Relaxed structures: P63/mmc Cd(10-10) on Pnma LaAsTe(001)

6 cells of Cd(10-10) on 3 of LaAsTe(001), with [1-210] along [1-10]; the film is strained by +0.3% and −0.4% in the plane and +0.3% along its normal. The learned potential PET-MAD placed the film on the substrate, for up to three pairs of terminations. DFT then relaxed up to 6 Å on each side of the interface, with the rest of the substrate held and the rest of the film rigid, and the same atoms of each slab alone.

The interface (As30Cd60La30Te30), relaxed in r2SCAN+rVV10:
150
Lattice="4.1834 7.8981 0 -8.3667 7.8981 0 0 0 51.2" pbc="T T F"
Te -3.135 3.256 6.794
Te 1.048 3.256 6.794
Te -3.135 11.154 6.794
La -5.221 5.448 7.381
La -1.038 5.448 7.381
La -5.221 13.346 7.381
As -5.231 8.497 8.015
As -1.048 8.497 8.015
As 3.136 8.497 8.015
As -7.319 7.234 8.928
As -3.136 7.234 8.928
As 1.047 7.234 8.928
La 1.046 2.127 10.078
La -3.137 10.025 10.078
La 1.046 10.025 10.078
Te -1.045 4.531 10.324
Te -5.228 12.429 10.324
Te -1.045 12.429 10.324
La -3.138 6.134 12.141
La 1.046 6.134 12.141
La -3.137 14.032 12.141
Te -5.229 8.627 12.194
Te -1.046 8.627 12.194
Te 3.138 8.627 12.194
As -3.138 3.251 13.356
As 1.046 3.251 13.356
As -3.138 11.149 13.356
As -1.046 4.647 14.155
As -5.229 12.545 14.155
As -1.046 12.545 14.155
Te -7.321 7.169 15.317
Te -3.138 7.169 15.317
Te 1.046 7.169 15.317
La -1.046 1.764 15.37
La -5.229 9.662 15.37
La -1.046 9.662 15.37
La -5.229 5.713 17.321
La -1.046 5.713 17.321
La -5.229 13.611 17.321
Te -3.138 3.22 17.374
Te 1.046 3.22 17.374
Te -3.138 11.118 17.374
As -5.229 8.596 18.536
As -1.046 8.596 18.536
As 3.138 8.596 18.536
As -7.321 7.2 19.335
As -3.138 7.2 19.335
As 1.046 7.2 19.335
Te -1.046 4.678 20.497
Te -5.229 12.576 20.497
Te -1.046 12.576 20.497
La 1.046 2.185 20.55
La -3.137 10.083 20.55
La 1.046 10.083 20.55
La -3.138 6.134 22.501
La 1.046 6.134 22.501
La -3.137 14.032 22.501
Te -5.229 8.627 22.554
Te -1.046 8.627 22.554
Te 3.138 8.627 22.554
As -3.138 3.251 23.716
As 1.046 3.251 23.716
As -3.138 11.149 23.716
As -1.046 4.647 24.515
As -5.229 12.545 24.515
As -1.046 12.545 24.515
La -1.046 1.764 25.731
Te -7.321 7.169 25.677
Te -3.138 7.169 25.677
Te 1.046 7.169 25.677
La -5.229 9.662 25.731
La -1.046 9.662 25.731
Te 1.053 3.318 27.632
La -5.216 5.712 27.621
Te -3.156 11.187 27.649
Te -3.117 3.259 27.693
La -1.044 5.729 27.738
La -5.232 13.633 27.709
As -5.206 8.496 28.89
As 3.115 8.526 28.925
As -1.041 8.523 28.977
As -7.281 7.209 29.692
As -3.121 7.227 29.78
As 1.093 7.25 29.815
La 1.059 2.187 30.604
Te -1.05 12.461 30.615
La -3.173 10.137 30.698
La 1.032 10.096 30.816
Te -1.037 4.593 30.965
Te -5.242 12.54 31.073
Cd -7.022 7.073 32.611
Cd -3.282 7.308 32.755
Cd 2.465 7.46 32.826
Cd 0.994 4.565 33.173
Cd -1 12.73 33.364
Cd -1.584 9.684 33.537
Cd 0.339 1.696 33.738
Cd -5.128 9.429 33.664
Cd -2.263 4.831 33.854
Cd -0.311 7.145 33.922
Cd -3.916 12.441 33.904
Cd 1.28 9.938 34.128
Cd 2.007 5.925 35.601
Cd -4.699 6.311 35.712
Cd 0.037 3.663 35.797
Cd -3.204 8.783 35.808
Cd -1.687 11.385 35.837
Cd 3.165 8.578 35.927
Cd -6.377 8.765 36.442
Cd -1.514 6.217 36.532
Cd 0.019 8.708 36.535
Cd -4.949 11.304 36.454
Cd -3.463 14.001 36.533
Cd -2.884 3.541 36.63
Cd -0.389 2.162 38.297
Cd 1.006 4.795 38.297
Cd -3.875 7.427 38.297
Cd 2.4 7.427 38.297
Cd -2.481 10.06 38.297
Cd -1.086 12.693 38.297
Cd -2.132 4.795 39.16
Cd -7.013 7.427 39.16
Cd -0.737 7.427 39.16
Cd -5.618 10.06 39.16
Cd 0.657 10.06 39.16
Cd -4.224 12.693 39.16
Cd 0.308 3.478 41.04
Cd -4.573 6.111 41.04
Cd 1.702 6.111 41.04
Cd -3.179 8.744 41.04
Cd 3.097 8.744 41.04
Cd -1.784 11.377 41.04
Cd -2.836 3.476 41.687
Cd -1.442 6.108 41.687
Cd -6.322 8.741 41.687
Cd -0.047 8.741 41.687
Cd -4.928 11.374 41.687
Cd -3.533 14.006 41.687
Cd -0.395 2.159 43.864
Cd 0.999 4.792 43.864
Cd -3.881 7.425 43.864
Cd 2.394 7.425 43.864
Cd -2.487 10.057 43.864
Cd -1.092 12.69 43.864
Cd -2.14 4.789 44.316
Cd -7.021 7.422 44.316
Cd -0.746 7.422 44.316
Cd -5.626 10.054 44.316
Cd 0.649 10.054 44.316
Cd -4.232 12.687 44.316

The strained slab of P63/mmc Cd(10-10) alone (Cd60), relaxed in r2SCAN+rVV10:
60
Lattice="4.1834 7.8981 0 -8.3667 7.8981 0 0 0 25.6" pbc="T T F"
Cd 0.314 1.789 7.42
Cd -4.571 4.426 7.413
Cd 1.707 4.423 7.415
Cd -3.168 7.054 7.417
Cd 3.1 7.058 7.415
Cd -1.783 9.689 7.414
Cd -1.545 4.487 7.68
Cd -6.425 7.121 7.689
Cd -0.146 7.121 7.687
Cd -5.031 9.755 7.684
Cd 1.24 9.757 7.678
Cd -3.635 12.387 7.686
Cd 0.312 3.491 9.873
Cd -4.558 6.118 9.873
Cd 1.722 6.115 9.874
Cd -3.175 8.755 9.873
Cd 3.095 8.758 9.872
Cd -1.767 11.381 9.874
Cd -1.42 6.125 10.448
Cd -6.311 8.76 10.449
Cd -0.031 8.757 10.448
Cd -2.818 3.493 10.451
Cd -4.908 11.389 10.451
Cd -3.511 14.022 10.45
Cd -0.377 2.174 12.338
Cd 1.018 4.806 12.338
Cd -3.863 7.439 12.338
Cd 2.412 7.439 12.338
Cd -2.468 10.072 12.338
Cd -1.074 12.704 12.338
Cd -2.12 4.806 13.201
Cd -7 7.439 13.201
Cd -0.725 7.439 13.201
Cd -5.606 10.072 13.201
Cd 0.669 10.072 13.201
Cd -4.212 12.704 13.201
Cd 0.32 3.49 15.081
Cd -4.561 6.123 15.081
Cd 1.714 6.123 15.081
Cd -3.166 8.755 15.081
Cd 3.109 8.755 15.081
Cd -1.772 11.388 15.081
Cd -2.824 3.487 15.728
Cd -1.429 6.12 15.728
Cd -6.31 8.753 15.728
Cd -0.035 8.753 15.728
Cd -4.916 11.385 15.728
Cd -3.521 14.018 15.728
Cd -0.383 2.171 17.905
Cd 1.012 4.803 17.905
Cd -3.869 7.436 17.905
Cd 2.406 7.436 17.905
Cd -2.475 10.069 17.905
Cd -1.08 12.702 17.905
Cd -2.128 4.801 18.357
Cd -7.008 7.433 18.357
Cd -0.733 7.433 18.357
Cd -5.614 10.066 18.357
Cd 0.661 10.066 18.357
Cd -4.22 12.699 18.357
